Relaxed surfaces of ZnSnP2 (I-42d)

Miller indices refer to the conventional cell with roughly a = 5.7 Å, c = 11.3 Å. A slab's termination, or an adsorbate's site, needn't be the most stable one. Unless it was free, the lattice is the bulk crystal's, which may come from another functional.

A (001) slab with P4Sn4 beyond the crystal's formula (P16Sn10Zn6), relaxed in r2SCAN+rVV10:
32
Lattice="5.6297 0 0 0 11.2593 0 0 0 28.39" pbc="T T F"
Sn 5.118 1.337 8.226
P 0.95 10.417 8.51
Sn 2.338 5.034 9.66
Sn 2.834 0.215 9.776
Zn 0.28 8.96 10.169
P 0.353 3.029 10.31
P 1.23 6.995 11.171
P 4.332 4.177 11.36
P 4.109 9.883 11.355
P 1.289 1.456 11.535
Zn 5.551 5.768 12.706
Sn 2.699 8.348 12.739
Zn 5.475 11.196 12.761
Sn 2.92 2.766 12.919
P 1.428 4.445 14.056
P 4.145 6.925 14.237
P 1.33 9.964 14.153
P 4.243 1.185 14.334
Sn 0.105 2.864 15.471
Zn 2.66 5.693 15.629
Sn 5.514 8.541 15.651
Zn 2.736 11.121 15.684
P 4.104 4.174 16.855
P 1.517 1.453 17.03
P 1.294 7.006 17.035
P 4.044 9.894 17.219
P 3.167 2.601 18.08
Zn 3.095 7.929 18.221
Sn 0.019 5.414 18.614
Sn 5.153 0.596 18.73
P 3.765 6.472 19.88
Sn 2.303 4.292 20.164

A (001) slab with P4Sn2 beyond the crystal's formula (P10Sn5Zn3), relaxed in r2SCAN+rVV10:
18
Lattice="5.6297 0 0 0 5.6297 0 0 0 28.39" pbc="T T F"
Sn 2.431 0.546 8.302
P 0.474 2.537 8.775
P 4.454 1.573 9.933
P 1.596 4.109 9.973
Zn 3.06 2.858 11.387
Sn 0.092 5.579 11.392
P 1.728 1.37 12.718
P 4.263 4.2 12.881
Sn 0.243 2.794 14.206
Zn 2.929 5.607 14.207
P 4.401 1.24 15.529
P 1.601 4.334 15.697
Zn 0.1 0.022 17.025
Sn 3.057 2.727 17.021
P 1.414 1.436 18.451
P 4.509 4.209 18.47
P 0.461 3.071 19.64
Sn 2.427 5.054 20.11

A (001) slab with P2Sn6 beyond the crystal's formula (P14Sn12Zn6), relaxed in r2SCAN+rVV10:
32
Lattice="5.6297 0 0 0 11.2593 0 0 0 28.39" pbc="T T F"
P 1.203 4.861 8.484
Sn 5.532 9.888 9.108
Sn 5.532 6.978 9.226
Sn 2.644 11.083 9.67
Sn 3.036 5.726 10.007
Zn 0.477 3.391 10.149
P 1.324 1.476 11.194
P 4.332 4.151 11.442
P 1.335 6.925 11.442
P 4.224 9.952 11.383
Zn 0.003 0.112 12.673
Sn 2.792 2.741 12.783
Zn 5.607 5.571 12.849
Sn 2.794 8.46 12.817
P 4.257 1.292 14.187
P 1.442 4.337 14.203
P 4.179 6.848 14.234
P 1.364 10.041 14.156
Zn 2.792 0.058 15.541
Sn 5.607 2.888 15.607
Sn 5.608 8.429 15.573
Zn 2.817 5.517 15.717
P 1.517 1.479 16.948
P 4.15 9.964 16.948
P 1.409 6.937 17.007
P 4.139 4.154 17.196
Zn 3.291 2.239 18.241
Sn 0.221 11.163 18.383
Sn 5.459 5.806 18.72
Sn 2.717 9.911 19.164
Sn 2.717 7.001 19.282
P 4.018 0.769 19.906

A (001) slab with Zn2 beyond the crystal's formula (P16Sn8Zn10), relaxed in r2SCAN+rVV10:
34
Lattice="5.6297 0 0 0 11.2593 0 0 0 28.39" pbc="T T F"
Zn 2.859 11.226 8.192
P 1.31 1.564 8.372
P 4.392 9.618 8.388
Sn 0.045 11.22 9.839
Sn 5.048 4.982 9.979
Zn 2.49 2.434 10.154
Zn 3.228 8.754 10.188
P 4.28 1.495 11.344
P 1.437 4.192 11.306
P 4.323 7.045 11.361
P 1.431 9.699 11.364
Zn 0.017 2.851 12.74
Sn 2.807 5.672 12.824
Zn 0.042 8.397 12.786
Sn 2.852 11.236 12.772
P 1.287 1.407 14.127
P 4.356 4.222 14.195
P 4.399 9.852 14.195
P 1.287 7.038 14.263
Zn 0.042 0.047 15.604
Sn 2.807 2.772 15.566
Sn 2.852 8.468 15.618
Zn 0.017 5.593 15.65
P 4.323 1.399 17.029
P 4.28 6.95 17.046
P 1.431 10.005 17.026
P 1.437 4.252 17.084
Zn 2.49 6.01 18.236
Zn 3.228 10.95 18.202
Sn 5.048 3.462 18.411
Sn 0.045 8.484 18.551
P 1.31 6.88 20.018
P 4.392 10.086 20.002
Zn 2.859 8.477 20.198

A (001) slab with P2 beyond the crystal's formula (P22Sn10Zn10, net moment 2 μB), relaxed in r2SCAN+rVV10:
42
Lattice="5.6297 0 0 0 11.2593 0 0 0 31.212" pbc="T T F"
Sn 2.413 6.222 8.286
P 0.412 8.043 9.001
Zn 0.055 2.813 9.522
P 4.096 1.281 9.708
P 1.652 4.329 9.969
P 4.304 7.139 10.025
P 1.461 9.612 9.975
Zn 3.008 2.719 11.273
Sn 5.583 11.237 11.258
Sn 0.076 5.594 11.477
Zn 2.964 8.476 11.462
P 1.578 1.374 12.669
P 4.133 4.165 12.81
P 1.616 7.054 12.809
P 4.156 9.912 12.853
Zn 2.826 0.057 14.195
Sn 0.095 2.762 14.164
Zn 2.867 5.604 14.21
Sn 0.074 8.465 14.21
P 4.267 1.303 15.609
P 1.452 4.326 15.603
P 4.29 6.895 15.585
P 1.476 9.994 15.627
Zn 0.052 0.026 17.002
Sn 2.91 2.868 17.048
Zn 0.012 5.573 17.017
Sn 2.889 8.424 17.002
P 1.318 1.465 18.402
P 1.342 6.977 18.359
P 4.431 9.835 18.403
P 4.393 4.256 18.543
Sn 2.891 0.036 19.735
Zn 0.15 8.413 19.75
Zn 0.193 2.911 19.939
Sn 2.769 5.652 19.954
P 4.466 1.301 21.243
P 4.276 7.277 21.237
P 1.489 9.75 21.187
P 1.281 4.349 21.504
Zn 2.87 2.817 21.69
P 3.227 8.846 22.211
Sn 5.228 10.667 22.926

A (001) slab with P10Sn6 beyond the crystal's formula (P18Sn10Zn4), relaxed in r2SCAN+rVV10:
32
Lattice="5.6297 0 0 0 11.2593 0 0 0 28.39" pbc="T T F"
Sn 0.398 9.453 8.271
P 4.657 7.223 8.801
Sn 3.239 2.143 9.613
Sn 2.705 8.466 9.905
P 0.114 5.741 10.064
P 5.165 0.073 10.228
P 4.314 4.281 11.142
P 1.24 1.353 11.236
P 1.225 7.015 11.495
P 4.187 9.869 11.538
Zn 5.605 2.9 12.587
Sn 2.827 5.538 12.784
Zn 5.572 8.443 12.861
Sn 2.569 11.24 12.881
P 4.115 1.617 14.019
P 1.313 4.071 14.166
P 4.128 7.188 14.224
P 1.3 9.642 14.371
Sn 5.384 0.019 15.509
Zn 2.757 2.816 15.529
Sn 0.012 5.722 15.606
Zn 2.791 8.36 15.803
P 1.372 1.39 16.852
P 4.04 4.244 16.895
P 1.499 6.978 17.248
P 4.055 9.907 17.154
P 2.351 11.186 18.162
P 2.929 5.518 18.326
Sn 5.52 2.793 18.485
Sn 0.424 9.116 18.777
P 1.843 4.037 19.589
Sn 3.213 1.806 20.119

A (001) slab with Sn3Zn beyond the crystal's formula (P14Sn10Zn8), relaxed in r2SCAN+rVV10:
32
Lattice="5.6297 0 0 0 11.2593 0 0 0 28.39" pbc="T T F"
P 1.218 0.976 8.44
Sn 5.036 10.614 8.915
Sn 5.454 2.888 9.591
Sn 0.612 8.073 9.839
Zn 2.657 0.2 10.122
Zn 2.478 6.033 10.508
P 1.363 4.192 11.258
P 4.382 7.01 11.316
P 4.336 1.328 11.361
P 1.507 9.905 11.432
Zn 0.051 5.568 12.731
Zn 0.128 0.032 12.773
Sn 2.868 2.825 12.763
Sn 2.981 8.465 12.842
P 1.369 1.442 14.237
P 4.401 4.222 14.195
P 1.369 7.002 14.153
P 4.537 9.852 14.195
Sn 2.981 11.239 15.548
Sn 2.868 5.619 15.627
Zn 0.128 8.413 15.617
Zn 0.051 2.877 15.659
P 4.336 7.117 17.029
P 1.507 9.799 16.958
P 4.382 1.435 17.074
P 1.363 4.253 17.132
Zn 2.478 2.411 17.882
Zn 2.657 8.245 18.268
Sn 0.612 0.371 18.551
Sn 5.454 5.557 18.799
Sn 5.036 9.09 19.475
P 1.218 7.469 19.95
